Relaxed structures from a DFT study of gaseous MoCp(CO)(NO); name: carbonyl(cyclopentadienyl)(nitrosyl)molybdenum

They can include metastable forms and fragments. An ion may have rearranged or come apart. Learned potentials proposed many of the starting structures.

The neutral form of MoCp(CO)(NO) (6 C, 5 H, 1 Mo, 1 N and 2 O atoms, singlet), relaxed in ωB97X-D3(BJ):
15
pbc="F F F"
Mo -0.629 0.826 0.114
C 1.586 0.407 -0.586
C 1.207 -0.429 0.513
C 0.15 -1.29 0.087
C -0.121 -0.985 -1.294
C 0.755 0.059 -1.684
H 2.383 1.15 -0.589
H 1.661 -0.424 1.503
H -0.303 -2.09 0.67
H -0.852 -1.484 -1.93
H 0.774 0.534 -2.667
C -2.433 0.187 0.581
O -3.418 -0.308 0.916
N -0.483 1.693 1.654
O -0.277 2.154 2.713

The cation of MoCp(CO)(NO) (6 C, 5 H, 1 Mo, 1 N and 2 O atoms, charge +1, doublet), relaxed in ωB97X-D3(BJ):
15
pbc="F F F"
Mo -0.899 0.325 0.433
C 1.27 0.824 -0.09
C 1.288 0.32 1.233
C 0.86 -1.051 1.198
C 0.571 -1.385 -0.143
C 0.778 -0.212 -0.949
H 1.558 1.829 -0.402
H 1.595 0.872 2.123
H 0.783 -1.72 2.058
H 0.237 -2.359 -0.505
H 0.68 -0.149 -2.033
C -2.433 -0.722 -0.566
O -3.195 -1.286 -1.175
N -1.456 1.867 -0.308
O -1.638 2.847 -0.875

The anion of MoCp(CO)(NO) (6 C, 5 H, 1 Mo, 1 N and 2 O atoms, charge -1, doublet), relaxed in ωB97X-D3(BJ):
15
pbc="F F F"
Mo -0.517 0.582 0.512
C 1.653 0.3 -0.483
C 1.436 -0.797 0.4
C 0.343 -1.562 -0.102
C -0.124 -0.928 -1.297
C 0.683 0.225 -1.524
H 2.413 1.074 -0.369
H 2.008 -1.016 1.302
H -0.06 -2.472 0.341
H -0.947 -1.27 -1.925
H 0.58 0.923 -2.355
C -2.323 0.036 0.939
O -3.412 -0.338 1.173
N -0.766 2.107 1.392
O -0.966 3.136 1.995
